Relaxed structures: I41/amd BaCu2O2(100) on Pmc21 AlGaN2(100) [wurtzite (11-20)]

1 cell of BaCu2O2(100) on 2 of AlGaN2(100), with [010] along [010]; the film is strained by +1.5% and −4.5% in the plane and +1.1% along its normal. The learned potential PET-MAD placed the film on the substrate, for up to three pairs of terminations. DFT then relaxed up to 6 Å on each side of the interface, with the rest of the substrate held and the rest of the film rigid, and the same atoms of each slab alone.

The interface (24 Al, 14 Ba, 28 Cu, 24 Ga, 48 N and 28 O atoms), relaxed in r2SCAN+rVV10:
166
Lattice="0 5.4351 0 -10.1755 0 0 0 0 50.4" pbc="T T F"
N -9.56 0.947 6.716
N -4.472 0.947 6.716
N -7.017 4.485 6.716
N -1.93 4.485 6.716
Ga -7.752 0.736 6.896
Ga -2.664 0.736 6.896
Ga -5.208 4.695 6.895
Ga -0.12 4.695 6.895
Al -10.172 1.836 8.223
N -6.972 1.845 8.248
Al -5.084 1.836 8.223
N -1.884 1.845 8.248
N -9.519 3.588 8.249
Al -7.631 3.597 8.222
N -4.431 3.588 8.249
Al -2.543 3.597 8.222
Ga -7.635 0.906 9.849
Ga -2.547 0.906 9.849
N -9.597 0.953 9.825
N -4.509 0.953 9.825
N -7.054 4.481 9.825
Ga -5.092 4.528 9.849
N -1.966 4.481 9.825
Ga -0.004 4.528 9.849
N -6.981 1.85 11.398
Al -5.09 1.818 11.4
N -1.894 1.85 11.398
Al -0.002 1.818 11.4
N -9.526 3.585 11.399
Al -7.634 3.617 11.4
N -4.438 3.585 11.399
Al -2.546 3.617 11.4
N -9.595 0.944 12.968
Ga -7.634 0.915 12.968
N -4.507 0.944 12.968
Ga -2.546 0.915 12.968
N -7.051 4.491 12.968
Ga -5.09 4.52 12.968
N -1.963 4.491 12.968
Ga -0.002 4.52 12.968
Al -5.088 1.816 14.539
Al 0 1.816 14.539
N -6.976 1.854 14.539
N -1.889 1.854 14.539
N -9.52 3.581 14.539
Al -7.632 3.619 14.539
N -4.433 3.581 14.539
Al -2.544 3.619 14.539
N -9.595 0.944 16.109
Ga -7.634 0.915 16.109
N -4.507 0.944 16.109
Ga -2.546 0.915 16.109
N -7.051 4.491 16.109
Ga -5.09 4.52 16.109
N -1.963 4.491 16.109
Ga -0.002 4.52 16.109
Al -5.088 1.816 17.68
Al 0 1.816 17.68
N -6.976 1.854 17.68
N -1.889 1.854 17.68
N -9.52 3.581 17.68
Al -7.632 3.619 17.68
N -4.433 3.581 17.68
Al -2.544 3.619 17.68
Ga -2.551 0.912 19.239
Ga -10.168 4.523 19.244
Ga -5.098 4.519 19.249
N -1.952 4.5 19.226
N -9.592 0.944 19.256
Ga -7.631 0.921 19.258
N -4.508 0.94 19.262
N -7.052 4.496 19.255
Al -5.091 1.81 20.846
N -1.899 1.846 20.801
Al -0.001 1.819 20.831
N -6.978 1.853 20.826
N -9.514 3.584 20.81
Al -7.623 3.622 20.832
N -4.443 3.584 20.815
Al -2.555 3.609 20.754
N -1.944 4.504 22.304
N -9.575 0.941 22.407
Ga -7.623 0.934 22.427
N -4.519 0.931 22.45
Ga -2.562 0.892 22.379
Ga -10.167 4.537 22.363
N -7.05 4.512 22.422
Ga -5.093 4.513 22.416
Al -2.582 3.448 23.66
N -1.835 1.819 23.878
N -6.998 1.896 23.941
N -4.366 3.546 23.902
N -9.55 3.611 23.928
Al -7.676 3.609 23.942
Al -10.158 1.825 23.961
Al -5.16 1.848 24.005
Cu -0.595 4.07 25.277
O -9.787 1.295 25.717
O -4.795 1.371 25.758
Cu -7.785 1.992 25.848
O -7.352 4 25.751
Cu -8.674 5.269 25.875
O -2.129 4.109 26.328
Ba -4.836 4.207 26.289
Ba -2.24 1.336 26.352
Cu -5.878 1.421 27.279
Cu -0.992 4.095 27.775
Ba -9.605 1.394 28.778
O -6.833 1.399 28.841
O -9.779 4.098 28.984
Ba -7.143 4.106 29.003
Cu -3.254 0.001 29.109
O -2.043 1.379 29.142
Cu -3.266 2.742 29.089
O -4.493 4.091 29.111
Cu -5.703 1.374 30.302
Cu -0.688 4.123 30.458
Cu -8.376 0.028 31.846
O -4.702 1.333 31.846
O -9.588 1.39 31.846
Ba -2.016 1.405 31.844
Cu -8.382 2.747 31.845
O -7.167 4.096 31.846
Ba -4.563 4.094 31.845
O -1.877 4.162 31.845
Cu -5.835 1.39 33.282
Cu -0.748 4.108 33.286
Cu -3.295 0.029 34.722
Ba -9.651 1.376 34.722
O -6.965 1.444 34.722
O -2.079 1.379 34.723
Cu -3.288 2.745 34.723
O -9.789 4.05 34.723
Ba -7.104 4.122 34.721
O -4.501 4.107 34.723
Cu -5.835 1.39 36.163
Cu -0.748 4.107 36.159
Cu -8.376 0.028 37.6
O -4.702 1.333 37.6
O -9.588 1.39 37.6
Ba -2.016 1.405 37.599
Cu -8.382 2.747 37.6
O -7.167 4.096 37.6
Ba -4.563 4.094 37.599
O -1.877 4.162 37.599
Cu -5.835 1.39 39.036
Cu -0.748 4.108 39.04
Cu -3.236 0.024 40.55
Ba -9.581 1.379 40.504
O -6.856 1.401 40.545
O -9.837 4.087 40.477
Ba -7.075 4.109 40.505
O -4.466 4.101 40.501
O -2.006 1.384 40.575
Cu -3.236 2.744 40.551
Cu -1.173 4.1 41.613
Cu -5.536 1.391 41.843
O -9.441 1.385 43.239
O -4.37 1.385 43.219
O -7.074 4.104 43.235
Cu -8.246 0.037 43.39
Ba -1.879 1.381 43.442
Cu -8.248 2.736 43.387
Ba -4.595 4.1 43.437
O -1.872 4.1 43.393
Cu -0.005 4.1 43.699

The strained slab of I41/amd BaCu2O2(100) alone (14 Ba, 28 Cu and 28 O atoms), relaxed in r2SCAN+rVV10:
70
Lattice="0 5.4351 0 -10.1755 0 0 0 0 32" pbc="T T F"
Cu -10.146 4.075 7.07
Ba -1.818 1.357 7.296
Cu -8.207 2.72 7.299
Ba -4.528 4.077 7.308
O -1.825 4.074 7.338
Cu -8.206 5.428 7.299
O -9.374 1.356 7.442
O -7.032 4.074 7.405
O -4.311 1.36 7.459
Cu -5.519 1.359 8.808
Cu -1.136 4.076 9.143
O -6.821 1.361 10.12
O -1.983 1.361 10.131
Cu -3.21 2.72 10.146
Cu -3.208 5.433 10.148
Ba -9.551 1.362 10.226
Ba -7.053 4.075 10.214
O -4.436 4.077 10.194
O -9.782 4.076 10.265
Cu -5.761 1.346 11.607
Cu -0.673 4.098 11.727
Cu -8.371 0.004 13.093
O -4.697 1.31 13.093
O -9.584 1.367 13.093
Ba -2.011 1.382 13.091
Cu -8.377 2.724 13.092
O -7.162 4.073 13.093
Ba -4.558 4.07 13.092
O -1.872 4.139 13.092
Cu -5.83 1.367 14.529
Cu -0.743 4.084 14.533
Cu -3.29 0.006 15.969
Ba -9.646 1.353 15.969
O -6.96 1.421 15.969
O -2.074 1.356 15.97
Cu -3.283 2.722 15.97
O -9.784 4.027 15.97
Ba -7.099 4.099 15.968
O -4.496 4.084 15.97
Cu -5.831 1.367 17.41
Cu -0.743 4.084 17.406
Cu -8.371 0.004 18.847
O -4.697 1.31 18.847
O -9.584 1.367 18.847
Ba -2.011 1.382 18.846
Cu -8.377 2.724 18.846
O -7.162 4.073 18.847
Ba -4.558 4.07 18.846
O -1.872 4.139 18.846
Cu -5.83 1.367 20.283
Cu -0.743 4.084 20.287
O -9.832 4.064 21.724
O -4.462 4.078 21.748
Cu -3.231 0 21.796
Ba -9.577 1.355 21.75
O -6.852 1.378 21.792
O -2.001 1.361 21.822
Cu -3.231 2.721 21.798
Ba -7.07 4.086 21.752
Cu -1.168 4.077 22.86
Cu -5.532 1.368 23.09
O -9.436 1.362 24.486
O -4.366 1.362 24.466
O -7.07 4.08 24.482
Cu -8.241 0.014 24.637
Cu -8.243 2.712 24.634
O -1.867 4.077 24.64
Ba -1.874 1.357 24.689
Ba -4.59 4.077 24.684
Cu 0 4.077 24.946

The interface (24 Al, 14 Ba, 28 Cu, 24 Ga, 48 N and 28 O atoms), relaxed in r2SCAN+rVV10:
166
Lattice="0 5.4351 0 -10.1755 0 0 0 0 50.4" pbc="T T F"
N -6.941 1.844 6.643
N -1.853 1.844 6.643
N -9.486 3.591 6.643
N -4.398 3.591 6.643
Al -5.182 1.993 6.855
Al -0.094 1.993 6.855
Al -7.726 3.441 6.858
Al -2.639 3.441 6.858
N -9.578 0.937 8.211
Ga -7.622 0.9 8.159
N -4.49 0.937 8.211
Ga -2.534 0.9 8.159
Ga -10.166 4.534 8.161
N -7.035 4.497 8.213
Ga -5.078 4.534 8.161
N -1.947 4.497 8.213
Al -10.173 1.819 9.801
N -6.981 1.841 9.777
Al -5.085 1.819 9.801
N -1.893 1.841 9.777
N -9.526 3.593 9.777
Al -7.63 3.615 9.803
N -4.438 3.593 9.777
Al -2.542 3.615 9.803
N -9.587 0.94 11.354
Ga -7.629 0.913 11.351
N -4.5 0.94 11.354
Ga -2.541 0.913 11.351
Ga -10.172 4.521 11.351
N -7.043 4.494 11.355
Ga -5.084 4.521 11.351
N -1.956 4.494 11.355
Al -5.088 1.816 12.92
Al 0 1.816 12.92
N -6.976 1.854 12.92
N -1.889 1.854 12.92
N -9.52 3.581 12.92
Al -7.632 3.619 12.92
N -4.433 3.581 12.92
Al -2.544 3.619 12.92
N -9.595 0.944 14.491
Ga -7.634 0.915 14.491
N -4.507 0.944 14.491
Ga -2.546 0.915 14.491
N -7.051 4.491 14.491
Ga -5.09 4.52 14.491
N -1.963 4.491 14.491
Ga -0.002 4.52 14.491
Al -5.088 1.816 16.061
Al 0 1.816 16.061
N -6.976 1.854 16.061
N -1.889 1.854 16.061
N -9.52 3.581 16.061
Al -7.632 3.619 16.061
N -4.433 3.581 16.061
Al -2.544 3.619 16.061
N -9.595 0.944 17.632
Ga -7.634 0.915 17.632
N -4.507 0.944 17.632
Ga -2.546 0.915 17.632
N -7.051 4.491 17.632
Ga -5.09 4.52 17.632
N -1.963 4.491 17.632
Ga -0.002 4.52 17.632
N -6.984 1.848 19.216
Al -5.095 1.819 19.195
N -1.893 1.847 19.207
Al 0.001 1.813 19.207
N -9.529 3.584 19.207
Al -7.641 3.616 19.203
N -4.429 3.581 19.184
Al -2.536 3.616 19.197
Ga -5.107 4.534 20.715
N -9.591 0.944 20.766
Ga -7.637 0.918 20.811
N -4.514 0.946 20.753
Ga -2.551 0.909 20.778
Ga -10.164 4.524 20.787
N -7.057 4.49 20.762
N -1.948 4.495 20.755
Al -5.1 1.831 22.337
N -1.873 1.86 22.349
N -4.415 3.573 22.269
Al -2.532 3.607 22.309
Al -10.159 1.797 22.372
N -6.984 1.855 22.413
N -9.508 3.564 22.374
Al -7.62 3.62 22.367
Ga -5.119 4.668 23.644
N -4.435 0.965 23.824
N -6.963 4.543 23.833
N -1.956 4.494 23.838
N -9.619 0.9 23.87
Ga -2.536 0.903 23.88
Ga -0.022 4.557 23.872
Ga -7.744 0.882 23.974
Cu -3.102 3.982 25.244
O -2.155 1.346 25.833
O -7.389 1.3 25.852
Cu -0.854 2.644 25.914
O -9.858 4.056 25.867
Cu -0.816 0.081 26.145
Ba -7.319 3.912 26.303
Ba -4.788 1.276 26.386
O -4.591 3.933 26.366
Cu -8.64 1.252 27.245
Cu -3.472 3.995 27.808
O -9.517 1.271 28.877
Ba -2.075 1.293 29.043
Ba -9.756 3.987 29.003
O -2.216 4.013 29.139
O -4.697 1.282 29.189
Cu -5.904 2.654 29.159
O -7.131 4 29.158
Cu -5.912 5.352 29.153
Cu -8.408 1.26 30.355
Cu -3.376 4.022 30.554
O -7.418 1.226 31.915
Ba -4.732 1.298 31.913
O -2.129 1.284 31.915
Cu -0.923 2.64 31.914
O -9.883 3.99 31.915
Ba -7.279 3.987 31.914
O -4.593 4.055 31.914
Cu -0.916 5.356 31.915
Cu -8.551 1.283 33.351
Cu -3.464 4.001 33.355
O -9.681 1.338 34.791
O -4.795 1.272 34.792
Ba -2.191 1.27 34.791
Cu -6.004 2.639 34.792
O -2.33 3.944 34.792
Ba -9.82 4.016 34.791
O -7.217 4.001 34.792
Cu -6.011 5.358 34.792
Cu -8.552 1.284 36.232
Cu -3.464 4.001 36.228
O -7.418 1.226 37.67
Ba -4.732 1.298 37.668
O -2.129 1.284 37.669
Cu -0.923 2.64 37.669
O -9.883 3.99 37.669
Ba -7.279 3.987 37.668
O -4.593 4.055 37.668
Cu -0.916 5.356 37.669
Cu -8.551 1.283 39.105
Cu -3.464 4.001 39.109
O -2.377 3.981 40.546
O -9.573 1.295 40.614
O -4.722 1.278 40.644
Ba -2.122 1.272 40.573
Cu -5.952 2.638 40.62
Ba -9.791 4.003 40.574
O -7.183 3.995 40.57
Cu -5.952 5.352 40.619
Cu -3.889 3.993 41.682
Cu -8.252 1.285 41.912
O -7.087 1.279 43.288
O -1.981 1.279 43.308
O -9.79 3.997 43.304
Ba -4.595 1.274 43.511
Cu -0.788 2.629 43.456
Ba -7.311 3.993 43.506
O -4.588 3.993 43.462
Cu -0.787 5.366 43.459
Cu -2.721 3.993 43.768
